Relaxed structures from a DFT study of an O vacancy holding one H in amorphous In-Ga-Zn oxide (In:Ga:Zn = 1:1:4)

They can include metastable forms and reference structures, such as a clean host or a free molecule. Learned potentials proposed many of the starting structures, and made any amorphous part.

A periodic cell (Ga12HIn12O83Zn48, charge +1), relaxed in r2SCAN:
156
Lattice="12.4607 0 0 0 12.4607 0 0 0 12.4607" pbc="T T T"
Zn 2.349 0.502 0.02
O 2.483 9.989 0.031
O 7.581 7.741 0.066
Zn 9.485 10.433 0.081
Zn 5.928 11.886 0.07
Zn 1.331 5.631 0.208
Zn 11.555 8.316 0.194
In 2.517 8.006 0.332
O 7.94 11.622 0.317
O 11.521 1.557 0.501
Zn 6.991 2.701 0.562
O 3.193 4.952 0.594
Zn 7.569 5.789 0.57
O 4.161 0.068 0.655
O 0.648 7.421 1.086
O 5.476 9.912 1.121
In 0.202 3.096 1.22
Ga 4.496 6.081 1.219
Zn 3.714 10.774 1.348
O 8.65 1.932 1.397
O 5.243 2.94 1.354
H 6.049 5.881 1.426
Ga 11.879 12.454 1.357
O 10.132 9.199 1.542
O 1.232 12.091 1.51
O 10.609 4.046 1.552
Ga 10.51 5.905 1.683
Zn 8.377 8.33 1.842
Zn 8.248 0.175 2.027
O 8.759 6.383 2.044
Zn 4.674 1.205 2.124
O 3.589 7.48 2.11
O 1.046 4.696 2.304
Zn 2.844 3.978 2.387
Zn 5.162 8.675 2.614
O 7.514 4.025 2.94
O 6.233 0.318 3.026
O 3.175 2.151 2.953
Zn 0.571 7.73 3.042
O 11.315 12.071 3.03
In 9.366 3.075 3.071
O 4.241 5.112 3.134
O 7.129 8.918 3.149
Ga 1.394 11.065 3.105
Zn 5.649 3.745 3.195
O 0.249 9.647 3.228
O 3.173 10.55 3.151
O 11.337 6.526 3.308
O 0.205 2.376 3.376
In 10.608 10.133 3.434
Zn 6.785 10.847 3.359
O 8.696 11.368 3.472
Zn 7.866 5.67 3.634
Ga 3.554 6.607 4.036
Ga 1.824 1.731 4.079
In 12.407 4.687 4.11
Zn 11.527 1.009 4.327
O 1.735 6.828 4.3
O 4.954 7.734 4.303
O 9.571 1.556 4.53
O 1.435 12.411 4.469
O 10.469 4.111 4.586
Zn 5.765 1.186 4.727
Zn 3.977 11.01 4.818
Zn 10.192 7.067 4.94
O 8.133 6.843 4.993
O 5.551 3.087 5.059
O 5.888 10.454 5.083
Zn 8.65 12.439 5.128
In 6.65 8.417 5.247
O 10.535 8.984 5.213
O 2.179 2.688 5.604
Zn 3.801 3.676 5.684
O 4.353 0.308 5.779
O 3.572 5.65 5.886
O 2.638 10.492 6.138
O 11.896 1.405 6.2
O 0.498 4.896 6.172
Zn 1.659 6.451 6.222
In 10.129 2.77 6.292
Ga 1.401 11.858 6.268
O 7.069 0.832 6.414
O 8.34 3.773 6.488
Zn 8.299 5.661 6.565
O 12.304 11.022 6.586
Zn 5.88 11.701 6.579
Zn 12.095 9.137 6.701
O 9.306 11.524 6.693
O 10.141 6.323 6.8
Zn 9.34 9.607 6.784
In 6.558 3.041 7.083
O 4.806 8.042 7.083
O 7.66 8.71 7.06
In 0.821 2.74 7.216
Ga 4.724 6.224 7.206
O 1.231 7.987 7.407
Zn 11.042 12.286 7.428
Zn 3.772 1.138 7.473
O 6.457 5.614 7.465
O 1.847 0.624 7.631
O 4.428 3.092 7.572
Zn 11.655 5.358 7.578
In 3.16 9.196 7.56
Zn 8.294 0.237 7.974
O 9.777 1.443 8.028
O 11.385 3.495 7.96
O 5.126 10.635 8.035
O 10.69 8.943 8.108
Zn 6.192 9.015 8.225
Zn 10.033 7.207 8.572
O 3.878 5.776 8.809
O 1.86 3.444 8.951
Ga 3.603 3.958 9.031
O 4.886 0.815 9.13
Zn 6.95 6.566 9.07
O 7.053 3.03 9.174
Zn 0.893 0.141 9.277
O 11.775 6.366 9.31
O 11.578 11.673 9.324
Ga 10.607 2.413 9.406
Ga 5.691 11.661 9.458
O 7.499 11.854 9.467
In 0.898 7.743 9.605
O 2.858 8.922 9.582
O 8.698 6.303 9.744
O 5.909 7.96 9.836
Zn 10.896 9.935 9.784
O 12.292 1.715 9.97
Ga 5.759 2.135 10.139
Zn 8.239 4.22 10.198
Zn 3.882 7.085 10.239
O 4.427 3.342 10.57
O 10.111 3.814 10.563
Zn 1.091 3.01 10.708
Zn 3.226 10.499 10.703
O 1.873 11.93 10.817
O 9.65 1.331 10.867
Zn 11.277 5.328 10.914
Zn 11.248 0.275 11.004
O 12.377 9.041 10.961
O 9.515 9.347 10.97
O 5.188 10.719 10.971
Zn 8.125 0.272 11.094
O 2.008 6.773 11.085
Zn 9.08 7.525 11.277
O 6.463 1.279 11.621
In 5.963 8.821 11.804
Zn 0.697 10.623 11.803
O 0.2 4.332 11.865
O 7.697 4.224 12.052
O 4.488 7.334 12.107
O 2.007 2.382 12.41
Zn 9.85 2.693 12.366
Zn 3.831 3.207 12.401
O 10.586 6.588 12.367
O 11.371 11.331 12.413

A periodic cell (Ga12HIn12O83Zn48, charge +1), relaxed in HSE06:
156
Lattice="12.4607 0 0 0 12.4607 0 0 0 12.4607" pbc="T T T"
Zn 2.354 0.502 0.025
O 7.571 7.766 0.049
O 2.494 9.973 0.025
Zn 9.499 10.448 0.085
Zn 5.925 11.873 0.064
Zn 1.328 5.637 0.2
Zn 11.565 8.307 0.187
In 2.535 8.002 0.331
O 7.946 11.634 0.324
O 11.539 1.566 0.534
Zn 7.536 5.822 0.548
Zn 6.98 2.724 0.55
O 3.185 4.956 0.606
O 4.162 0.058 0.663
O 0.672 7.425 1.081
O 5.473 9.897 1.102
In 0.209 3.108 1.227
Ga 4.487 6.076 1.232
O 8.64 1.96 1.399
O 5.235 2.946 1.361
Zn 3.717 10.761 1.353
Ga 11.894 12.453 1.359
H 6.045 5.917 1.477
O 10.139 9.214 1.549
O 1.237 12.079 1.512
O 10.613 4.048 1.579
Ga 10.506 5.902 1.685
Zn 8.389 8.342 1.819
Zn 8.227 0.197 2.027
O 8.755 6.392 2.013
Zn 4.663 1.21 2.117
O 3.608 7.493 2.103
O 1.036 4.687 2.331
Zn 2.839 3.985 2.402
Zn 5.204 8.65 2.598
O 6.232 0.331 3.028
O 3.175 2.159 2.976
O 7.509 4.037 2.968
Zn 0.582 7.727 3.041
O 11.323 12.07 3.027
In 9.344 3.088 3.079
O 4.237 5.119 3.132
O 7.151 8.932 3.14
Ga 1.391 11.065 3.109
Zn 5.645 3.748 3.204
O 0.246 9.652 3.229
O 3.164 10.557 3.153
O 11.338 6.513 3.307
O 0.214 2.379 3.387
In 10.617 10.142 3.43
Zn 6.802 10.861 3.374
O 8.706 11.385 3.473
Zn 7.848 5.714 3.593
Ga 3.581 6.616 4.046
Ga 1.825 1.733 4.095
In 12.366 4.655 4.103
Zn 11.52 1.023 4.319
O 1.788 6.907 4.311
O 5.024 7.684 4.286
O 9.57 1.568 4.527
O 1.441 12.412 4.473
O 10.45 4.096 4.594
Zn 5.755 1.179 4.739
Zn 3.964 10.996 4.826
Zn 10.191 7.078 4.945
O 8.143 6.843 4.986
O 5.551 3.079 5.067
O 5.879 10.444 5.067
Zn 8.659 12.448 5.13
In 6.681 8.426 5.222
O 10.527 8.996 5.199
O 2.177 2.68 5.624
Zn 3.803 3.67 5.699
O 4.351 0.295 5.785
O 3.582 5.644 5.887
O 0.487 4.904 6.135
O 11.889 1.412 6.201
Zn 1.66 6.443 6.196
O 2.635 10.493 6.161
In 10.124 2.765 6.299
Ga 1.402 11.856 6.268
O 7.063 0.824 6.418
O 8.338 3.756 6.514
Zn 8.294 5.644 6.544
O 12.311 11.021 6.583
Zn 5.873 11.683 6.571
Zn 12.084 9.142 6.703
O 9.31 11.534 6.696
O 10.14 6.312 6.798
Zn 9.333 9.614 6.784
O 7.635 8.742 7.034
In 6.56 3.015 7.081
O 4.755 8.037 7.085
In 0.817 2.726 7.217
Ga 4.725 6.222 7.208
O 1.216 7.971 7.418
Zn 11.046 12.285 7.423
Zn 3.77 1.124 7.48
O 6.461 5.645 7.465
O 1.839 0.618 7.63
O 4.439 3.081 7.576
Zn 11.659 5.35 7.565
In 3.114 9.168 7.555
Zn 8.3 0.242 7.974
O 9.781 1.453 8.036
O 11.396 3.487 7.955
O 5.133 10.644 8.04
O 10.678 8.941 8.102
Zn 6.152 9.004 8.199
Zn 10.046 7.192 8.562
O 3.883 5.759 8.807
O 1.862 3.43 8.943
Ga 3.602 3.947 9.023
O 4.882 0.804 9.137
Zn 6.954 6.567 9.082
O 7.039 3.019 9.166
Zn 0.903 0.138 9.284
O 11.785 6.356 9.31
O 11.592 11.666 9.315
Ga 10.614 2.411 9.41
Ga 5.701 11.66 9.456
O 7.5 11.871 9.47
In 0.898 7.73 9.611
O 2.841 8.921 9.571
O 8.703 6.315 9.748
O 5.901 7.961 9.829
Zn 10.908 9.925 9.777
O 12.292 1.712 9.975
Ga 5.75 2.13 10.135
Zn 8.23 4.2 10.207
Zn 3.88 7.077 10.231
O 4.413 3.328 10.562
O 10.101 3.797 10.573
Zn 1.091 3.007 10.713
Zn 3.23 10.491 10.698
O 1.879 11.927 10.821
O 9.662 1.316 10.874
Zn 11.265 5.318 10.916
Zn 11.251 0.256 10.983
O 12.39 9.034 10.954
O 9.542 9.353 10.985
O 5.195 10.713 10.962
Zn 8.114 0.286 11.1
O 2.011 6.782 11.087
Zn 9.081 7.54 11.274
O 6.455 1.285 11.62
In 5.942 8.812 11.791
Zn 0.71 10.616 11.801
O 0.198 4.331 11.872
O 7.602 4.266 12.021
O 4.491 7.317 12.103
O 2.007 2.384 12.421
Zn 9.884 2.644 12.383
Zn 3.829 3.222 12.396
O 10.592 6.587 12.374
O 11.389 11.343 12.41

A periodic cell (Ga12In12O84Zn48), relaxed in r2SCAN:
156
Lattice="12.4607 0 0 0 12.4607 0 0 0 12.4607" pbc="T T T"
O 7.652 7.828 0.001
Zn 9.454 10.436 0.043
Zn 5.932 11.931 0.033
Zn 2.371 0.454 0.067
O 2.517 9.981 0.057
Zn 11.53 8.331 0.181
Zn 1.305 5.609 0.257
O 7.917 11.634 0.308
In 2.46 8.009 0.375
O 11.516 1.539 0.499
Zn 7.52 5.871 0.529
Zn 6.991 2.766 0.579
O 3.221 4.881 0.61
O 4.178 12.443 0.691
Ga 4.466 6.106 1.074
O 0.595 7.426 1.104
In 0.195 3.067 1.223
O 5.509 9.747 1.168
Ga 11.84 12.427 1.339
O 8.631 1.963 1.4
O 5.226 2.913 1.372
Zn 3.817 10.654 1.415
O 10.607 4.025 1.547
O 10.153 9.239 1.511
O 1.187 12.041 1.473
Ga 10.522 5.885 1.645
O 6.08 6.271 1.84
Zn 8.429 8.332 1.803
Zn 8.206 0.205 2.038
O 8.809 6.402 1.983
Zn 4.68 1.164 2.141
O 3.475 7.325 2.13
O 1.037 4.694 2.246
Zn 2.822 3.902 2.361
Zn 5.428 8.271 2.492
O 3.104 2.036 2.862
O 6.237 0.268 3.018
O 7.49 4.03 2.995
O 11.303 12.073 3.024
In 9.326 3.155 3.112
Zn 0.527 7.735 3.063
Ga 1.358 11.066 3.094
Zn 5.635 3.77 3.198
O 7.237 8.88 3.194
O 0.215 9.647 3.245
O 3.118 10.555 3.157
Zn 7.452 5.894 3.332
O 11.325 6.504 3.288
Zn 6.773 10.775 3.34
O 0.223 2.392 3.382
In 10.574 10.14 3.437
O 8.679 11.372 3.458
O 4.002 4.81 3.562
Ga 3.487 6.558 4.018
Ga 1.827 1.707 4.091
In 12.431 4.721 4.097
Zn 11.513 1.038 4.3
O 1.653 6.776 4.32
O 4.974 7.59 4.278
O 9.559 1.561 4.516
O 1.396 12.398 4.468
O 10.519 4.089 4.616
Zn 5.778 1.155 4.719
Zn 10.082 7.023 4.845
Zn 3.966 10.952 4.801
O 8.046 6.758 4.898
O 5.582 3.032 5.08
O 5.866 10.394 5.072
Zn 8.632 12.441 5.116
O 10.494 8.939 5.179
In 6.616 8.363 5.268
Zn 3.796 3.786 5.503
O 2.242 2.64 5.612
O 4.351 0.265 5.747
O 3.482 5.708 5.997
O 2.628 10.465 6.143
O 11.906 1.4 6.188
O 0.499 4.851 6.183
In 10.141 2.741 6.297
Zn 1.628 6.439 6.267
Ga 1.392 11.834 6.261
O 7.072 0.77 6.395
Zn 8.273 5.582 6.415
O 12.29 10.993 6.547
O 8.357 3.717 6.559
Zn 5.863 11.661 6.556
O 10.104 6.306 6.742
Zn 12.075 9.11 6.673
Zn 9.331 9.586 6.75
O 9.315 11.504 6.67
In 6.521 3.055 7.072
O 4.817 8.045 7.085
O 7.664 8.678 7.063
In 0.831 2.753 7.187
Ga 4.708 6.224 7.236
Zn 3.755 1.193 7.382
O 6.441 5.593 7.432
O 1.215 7.989 7.431
Zn 11.05 12.267 7.408
O 4.403 3.116 7.543
Zn 11.602 5.337 7.532
O 1.847 0.604 7.615
In 3.157 9.182 7.57
Zn 8.292 0.215 7.951
O 9.794 1.402 8.035
O 11.379 3.479 7.977
O 5.116 10.618 8.036
O 10.683 8.921 8.083
Zn 6.202 9.015 8.229
Zn 10.007 7.183 8.508
O 1.846 3.434 8.945
O 3.893 5.769 8.855
Ga 3.59 3.947 9.012
Zn 6.964 6.548 9.024
O 4.875 0.823 9.092
O 7.046 3.018 9.16
Zn 0.927 0.141 9.278
O 11.762 6.341 9.282
O 11.62 11.648 9.287
Ga 10.602 2.398 9.412
Ga 5.671 11.674 9.438
O 7.483 11.854 9.456
In 0.884 7.709 9.619
O 2.867 8.894 9.596
O 8.706 6.289 9.713
O 5.926 7.941 9.824
Zn 10.935 9.916 9.751
O 12.289 1.693 9.977
Ga 5.745 2.137 10.116
Zn 8.216 4.218 10.204
Zn 3.854 7.095 10.24
O 4.397 3.317 10.558
O 10.082 3.783 10.595
Zn 1.102 2.98 10.708
Zn 3.233 10.476 10.722
O 1.89 11.913 10.823
O 9.658 1.295 10.864
Zn 11.284 5.293 10.889
O 9.559 9.346 10.94
Zn 11.252 0.231 10.959
O 12.407 9.044 10.962
O 5.197 10.726 10.97
Zn 8.105 0.286 11.076
O 1.984 6.758 11.13
Zn 9.121 7.514 11.225
O 6.452 1.303 11.614
In 5.988 8.826 11.774
Zn 0.716 10.624 11.832
O 0.208 4.305 11.856
O 7.512 4.31 11.991
O 4.466 7.356 12.085
O 10.618 6.574 12.322
O 2.011 2.333 12.402
Zn 9.872 2.633 12.386
Zn 3.84 3.137 12.394
O 11.354 11.32 12.381

A periodic cell (Ga12HIn12O83Zn48, charge -1), relaxed in r2SCAN:
156
Lattice="12.4607 0 0 0 12.4607 0 0 0 12.4607" pbc="T T T"
O 1.969 2.409 0.029
Zn 3.824 3.211 0.066
O 10.588 6.465 0.087
Zn 9.485 10.514 0.127
Zn 5.937 11.903 0.118
Zn 2.325 0.512 0.187
Zn 9.696 2.659 0.227
Zn 8.028 5.889 0.159
O 2.51 10.013 0.218
Zn 1.345 5.664 0.295
Zn 11.506 8.197 0.262
O 8.03 11.768 0.371
O 11.41 1.594 0.637
In 2.556 8.048 0.639
Zn 6.902 2.677 0.666
O 3.272 4.99 0.7
O 4.125 0.086 0.756
Ga 4.644 6.194 1.114
O 0.656 7.424 1.227
In 0.179 3.098 1.287
O 5.744 10.238 1.307
Ga 11.766 12.457 1.433
O 5.245 3.006 1.549
H 6.078 5.703 1.466
O 10.148 9.201 1.501
Zn 3.879 10.742 1.533
O 1.113 12.119 1.592
O 8.466 1.897 1.666
Zn 8.42 8.29 1.655
O 10.591 3.984 1.807
Ga 10.451 5.847 1.849
O 8.668 6.316 1.998
Zn 8.002 0.104 2.205
Zn 4.65 1.209 2.254
O 3.67 7.252 2.283
Zn 2.817 3.964 2.418
O 1.005 4.69 2.379
O 2.988 2.045 2.845
O 6.175 0.372 3.133
Zn 6.634 10.395 3.069
Ga 1.298 11.058 3.147
O 11.176 12.034 3.087
In 9.228 3.04 3.216
Zn 0.617 7.704 3.194
O 7.309 8.508 3.201
O 3.045 10.542 3.205
O 0.167 9.627 3.271
Zn 5.697 3.817 3.412
Zn 7.211 6.372 3.368
O 11.333 6.47 3.44
O 0.113 2.392 3.505
In 10.507 10.067 3.454
O 8.526 11.151 3.506
O 7.55 4.302 3.566
O 3.96 4.691 3.731
Ga 3.679 6.529 4.041
Ga 1.769 1.715 4.122
In 12.293 4.573 4.167
Zn 11.482 0.925 4.41
O 5.479 6.75 4.466
O 1.936 7.054 4.453
O 1.352 12.401 4.535
O 9.518 1.463 4.629
O 10.325 4.063 4.776
Zn 3.886 11.039 4.816
Zn 5.843 1.152 4.88
O 5.743 10.297 4.907
Zn 10.201 7.079 5.034
O 8.23 6.704 5.129
Zn 8.576 12.253 5.127
In 6.51 8.363 5.202
O 5.603 3.031 5.285
Zn 8.457 4.814 5.289
O 10.569 8.986 5.272
Zn 3.77 3.759 5.609
O 2.222 2.611 5.655
O 4.363 0.239 5.853
O 0.462 4.907 6.154
O 2.64 10.532 6.247
O 7.111 0.496 6.341
O 11.921 1.331 6.262
O 3.429 5.591 6.254
Zn 1.649 6.458 6.286
In 10.126 2.567 6.429
Ga 1.397 11.9 6.361
Zn 5.866 11.47 6.508
O 12.346 11.012 6.708
O 8.4 3.668 6.768
Zn 12.182 9.132 6.772
Zn 9.401 9.599 6.829
O 9.374 11.502 6.764
O 10.211 6.416 6.914
O 4.809 8.034 7.041
O 7.65 8.706 6.952
Zn 8.197 6.693 7.216
In 0.887 2.735 7.255
In 6.46 3.333 7.254
Ga 4.724 6.226 7.324
Zn 3.809 1.125 7.508
O 1.274 8 7.529
Zn 11.608 5.304 7.624
O 6.444 5.578 7.573
In 3.194 9.216 7.64
Zn 11.059 12.231 7.551
O 1.839 0.671 7.736
O 4.373 3.083 7.732
O 11.469 3.429 7.938
Zn 8.244 0.236 7.972
O 5.217 10.494 8.058
O 9.804 1.373 8.193
O 10.785 9.043 8.168
Zn 6.253 8.823 8.282
Zn 10.327 7.287 8.769
O 1.821 3.577 9.029
Ga 3.582 4.018 9.147
O 4.096 5.822 9.089
O 4.716 0.615 9.241
O 6.972 2.681 9.214
O 8.493 7.02 9.218
Zn 0.926 0.204 9.424
O 11.902 6.331 9.424
O 11.618 11.764 9.45
Ga 10.627 2.512 9.453
Ga 5.688 11.519 9.515
O 7.459 11.936 9.528
O 2.878 8.988 9.677
In 0.965 7.765 9.753
In 6.648 5.93 9.862
Zn 10.943 10.018 9.851
O 5.992 7.989 9.963
O 12.274 1.797 10.101
O 9.989 4.101 10.145
Ga 5.584 1.95 10.185
Zn 8.114 3.783 10.355
Zn 3.948 7.331 10.398
Zn 8.133 8.367 10.577
O 4.349 3.243 10.667
Zn 1.098 3.09 10.787
O 9.366 9.724 10.865
Zn 3.265 10.539 10.899
O 9.598 1.563 11.001
Zn 11.177 5.332 11.034
O 1.851 11.927 10.962
Zn 8.124 0.345 11.129
Zn 11.176 0.392 11.085
O 12.322 9.037 11.075
O 5.206 10.673 11.084
O 2.084 6.873 11.275
O 6.402 1.297 11.721
Zn 0.691 10.614 11.944
O 0.164 4.37 11.96
O 8.128 3.984 12.33
O 4.527 7.555 12.273
Zn 5.907 8.951 12.255
O 7.555 7.817 12.39
O 11.348 11.396 12.431

A periodic cell (Ga12HIn12O83Zn48, charge -1), relaxed in HSE06:
156
Lattice="12.4607 0 0 0 12.4607 0 0 0 12.4607" pbc="T T T"
O 1.963 2.406 0.039
Zn 3.816 3.215 0.062
O 10.639 6.464 0.102
Zn 9.49 10.528 0.128
Zn 5.927 11.896 0.116
Zn 2.324 0.508 0.188
Zn 9.69 2.642 0.232
Zn 7.957 5.865 0.185
O 2.52 10.007 0.212
Zn 1.334 5.668 0.299
Zn 11.526 8.197 0.27
O 8.022 11.772 0.375
In 2.565 8.048 0.611
O 11.417 1.6 0.656
Zn 6.894 2.666 0.669
O 3.258 4.988 0.705
O 4.122 0.086 0.766
Ga 4.63 6.186 1.092
O 0.688 7.434 1.233
In 0.176 3.103 1.286
O 5.739 10.235 1.317
Ga 11.772 0 1.434
H 6.067 5.68 1.438
O 5.237 3.016 1.549
O 10.151 9.211 1.505
Zn 3.873 10.744 1.539
Zn 8.44 8.273 1.648
O 1.111 12.108 1.592
O 8.465 1.903 1.677
O 10.589 3.981 1.824
Ga 10.454 5.839 1.845
O 8.672 6.305 1.985
Zn 7.982 0.112 2.209
Zn 4.639 1.22 2.253
O 3.68 7.266 2.252
Zn 2.812 3.978 2.436
O 0.989 4.677 2.39
O 2.989 2.064 2.875
O 6.169 0.405 3.141
Zn 6.647 10.377 3.071
O 11.187 12.03 3.085
In 9.221 3.043 3.216
Zn 0.63 7.712 3.198
O 7.338 8.501 3.207
O 3.035 10.552 3.208
Ga 1.292 11.063 3.152
O 0.165 9.634 3.277
Zn 5.689 3.82 3.42
Zn 7.23 6.374 3.375
O 11.332 6.461 3.436
In 10.511 10.073 3.448
O 0.114 2.393 3.511
O 8.531 11.154 3.501
O 7.548 4.302 3.56
O 3.96 4.722 3.735
Ga 3.696 6.563 4.006
Ga 1.762 1.722 4.135
In 12.267 4.561 4.159
Zn 11.476 0.936 4.405
O 5.478 6.778 4.458
O 1.98 7.103 4.454
O 1.358 12.405 4.54
O 9.52 1.472 4.626
O 10.316 4.052 4.774
Zn 3.883 11.02 4.823
Zn 5.841 1.155 4.906
O 5.741 10.278 4.9
Zn 10.2 7.082 5.033
O 8.232 6.691 5.134
Zn 8.582 12.257 5.124
In 6.527 8.363 5.19
O 5.598 3.039 5.297
Zn 8.452 4.8 5.285
O 10.558 8.991 5.252
Zn 3.763 3.766 5.609
O 2.206 2.621 5.667
O 4.362 0.227 5.861
O 0.446 4.935 6.119
O 7.112 0.466 6.334
O 11.913 1.336 6.264
O 3.423 5.566 6.3
Zn 1.666 6.454 6.261
O 2.647 10.532 6.268
In 10.121 2.567 6.429
Ga 1.408 11.898 6.36
Zn 5.858 11.453 6.502
O 12.361 11.016 6.708
O 8.384 3.644 6.752
Zn 12.186 9.142 6.787
Zn 9.403 9.602 6.817
O 9.383 11.504 6.76
O 10.209 6.414 6.912
O 7.643 8.704 6.936
O 4.781 8.025 7.058
Zn 8.199 6.701 7.218
In 0.882 2.716 7.262
In 6.452 3.359 7.265
Ga 4.715 6.223 7.344
Zn 3.813 1.117 7.518
O 1.273 7.996 7.537
Zn 11.064 12.233 7.542
Zn 11.617 5.304 7.608
O 6.439 5.585 7.571
In 3.176 9.198 7.638
O 1.836 0.667 7.733
O 4.385 3.072 7.747
O 11.476 3.428 7.924
Zn 8.25 0.235 7.964
O 5.225 10.495 8.066
O 9.803 1.385 8.188
O 10.781 9.051 8.165
Zn 6.237 8.819 8.267
Zn 10.337 7.288 8.751
O 1.826 3.558 9.024
Ga 3.581 4.007 9.145
O 4.101 5.805 9.103
O 4.724 0.61 9.247
O 6.96 2.698 9.214
O 8.503 7.033 9.215
Zn 0.925 0.198 9.424
Ga 10.631 2.512 9.446
O 11.909 6.338 9.419
O 11.618 11.764 9.445
Ga 5.697 11.521 9.515
O 7.46 11.945 9.524
O 2.871 8.985 9.667
In 0.964 7.763 9.756
In 6.661 5.945 9.853
O 5.996 7.979 9.949
Zn 10.941 10.019 9.853
O 12.272 1.796 10.093
O 9.999 4.091 10.146
Ga 5.583 1.954 10.179
Zn 8.119 3.787 10.36
Zn 3.953 7.334 10.383
Zn 8.152 8.353 10.595
O 4.341 3.234 10.665
Zn 1.094 3.083 10.789
O 9.37 9.726 10.874
Zn 3.27 10.534 10.893
O 9.601 1.555 11.003
Zn 11.184 5.33 11.03
O 1.855 11.926 10.96
Zn 8.112 0.353 11.132
Zn 11.176 0.393 11.076
O 12.334 9.038 11.071
O 5.21 10.675 11.079
O 2.078 6.881 11.273
O 6.392 1.298 11.715
Zn 0.696 10.619 11.938
O 0.169 4.364 11.963
O 8.12 3.969 12.332
O 4.526 7.545 12.257
Zn 5.901 8.946 12.275
O 7.546 7.815 12.395
O 11.354 11.409 12.431

A periodic cell (Ga12In12O84Zn48), relaxed in r2SCAN:
156
Lattice="12.4607 0 0 0 12.4607 0 0 0 12.4607" pbc="T T T"
Zn 9.887 2.538 0.024
Zn 5.805 9.043 0.005
O 1.982 2.42 0.121
Zn 3.786 3.325 0.064
O 10.871 6.517 0.134
O 7.445 8.01 0.135
O 11.397 11.363 0.058
Zn 5.918 11.994 0.119
Zn 2.344 0.541 0.213
Zn 9.495 10.555 0.207
O 2.551 10.11 0.287
Zn 6.852 2.967 0.373
Zn 7.543 6.045 0.431
Zn 11.529 8.312 0.356
O 8.027 11.803 0.391
Zn 1.271 5.734 0.463
O 11.49 1.585 0.694
In 2.501 8.146 0.664
O 4.151 0.168 0.793
O 3.238 5.079 0.814
Ga 4.564 6.318 1.192
O 8.445 2.171 1.354
In 0.254 3.105 1.351
O 0.675 7.536 1.383
O 5.716 10.388 1.403
O 5.253 3.089 1.454
Ga 11.825 12.458 1.496
O 10.194 9.286 1.605
Zn 3.853 10.874 1.648
Zn 8.509 8.36 1.727
O 1.17 12.148 1.685
O 10.68 4.014 1.808
Ga 10.572 5.873 1.827
O 6.117 5.761 1.863
O 8.821 6.375 1.91
Zn 7.947 0.309 2.111
Zn 4.703 1.352 2.232
O 3.666 7.478 2.352
O 1.021 4.748 2.461
Zn 2.86 4.081 2.556
O 3.088 2.178 2.983
O 6.251 0.553 3.123
In 9.295 3.037 3.104
Zn 6.688 10.477 3.094
Zn 5.713 4.036 3.234
Zn 7.395 6.321 3.239
O 7.268 8.509 3.199
Ga 1.306 11.086 3.248
O 11.206 12.089 3.151
Zn 0.535 7.77 3.337
O 3.047 10.538 3.307
O 0.149 9.688 3.446
O 8.521 11.263 3.446
O 0.163 2.421 3.548
O 11.321 6.487 3.513
O 7.635 4.22 3.554
In 10.499 10.155 3.561
O 3.969 4.938 3.875
Ga 3.538 6.757 4.038
Ga 1.818 1.749 4.187
In 12.285 4.593 4.221
Zn 11.502 1.002 4.451
O 9.514 1.51 4.588
O 1.822 7.051 4.621
O 1.358 12.445 4.605
O 10.329 4.047 4.795
Zn 5.813 1.27 4.873
Zn 3.947 10.994 4.899
O 5.854 10.327 4.966
O 8.113 6.642 5.062
Zn 10.13 7.059 5.054
Zn 8.534 12.329 5.091
O 5.563 3.162 5.217
Zn 8.461 4.731 5.228
O 4.951 7.19 5.196
In 6.684 8.388 5.174
O 10.442 8.973 5.328
O 2.192 2.66 5.726
Zn 3.731 3.821 5.652
O 4.392 0.257 5.831
O 11.876 1.384 6.332
O 0.358 4.866 6.257
O 2.657 10.531 6.315
O 7.124 0.622 6.359
Ga 1.376 11.869 6.395
In 10.075 2.596 6.472
Zn 1.597 6.384 6.452
Zn 5.9 11.555 6.545
O 12.308 10.971 6.7
O 9.328 11.454 6.71
O 8.379 3.763 6.845
O 3.232 5.369 6.814
Zn 11.996 9.101 6.849
Ga 4.716 6.39 6.892
O 10.098 6.409 6.928
Zn 9.258 9.553 6.899
O 7.609 8.469 7.079
In 6.401 3.36 7.182
In 0.825 2.796 7.312
Zn 8.114 6.391 7.253
Zn 3.803 1.117 7.502
O 6.277 5.585 7.493
Zn 11.03 12.212 7.532
O 1.093 7.99 7.633
O 1.846 0.647 7.739
Zn 11.502 5.32 7.678
O 4.378 3.013 7.764
In 2.964 9.217 7.771
O 4.473 7.879 7.883
Zn 8.247 0.155 7.954
O 11.335 3.454 8.108
O 5.29 10.508 8.059
O 9.761 1.346 8.194
O 10.577 8.931 8.276
Zn 6.152 8.791 8.354
Zn 10.038 7.182 8.865
O 1.767 3.622 9.048
O 4.944 0.676 9.134
Ga 3.547 4.02 9.109
O 6.828 3.272 9.293
O 8.478 6.042 9.311
Zn 0.977 0.164 9.412
O 11.662 11.675 9.4
Ga 10.656 2.353 9.547
O 11.725 6.32 9.476
Ga 5.751 11.528 9.517
O 7.552 11.815 9.527
O 4.292 5.638 9.625
In 6.351 5.778 9.767
In 0.791 7.761 9.828
O 2.725 9.03 9.822
Zn 10.905 9.987 9.89
O 6.391 7.886 10.021
O 12.347 1.719 10.132
Ga 5.611 2.09 10.134
Zn 8.416 4.142 10.12
Zn 3.694 7.28 10.432
O 4.157 3.074 10.658
Zn 1.147 3.061 10.835
O 10.134 3.758 10.794
Zn 8.023 8.44 10.772
O 9.71 1.273 10.942
Zn 3.295 10.574 10.948
O 9.451 9.54 11.03
O 1.876 11.963 10.994
Zn 11.321 0.229 11.086
Zn 8.114 0.295 11.115
Zn 11.296 5.321 11.129
O 12.304 9.1 11.14
O 5.231 10.716 11.102
O 1.926 6.911 11.368
O 6.482 1.388 11.617
O 7.146 4.683 11.629
O 0.273 4.358 12.022
Zn 0.747 10.63 11.972
O 4.466 7.613 12.264
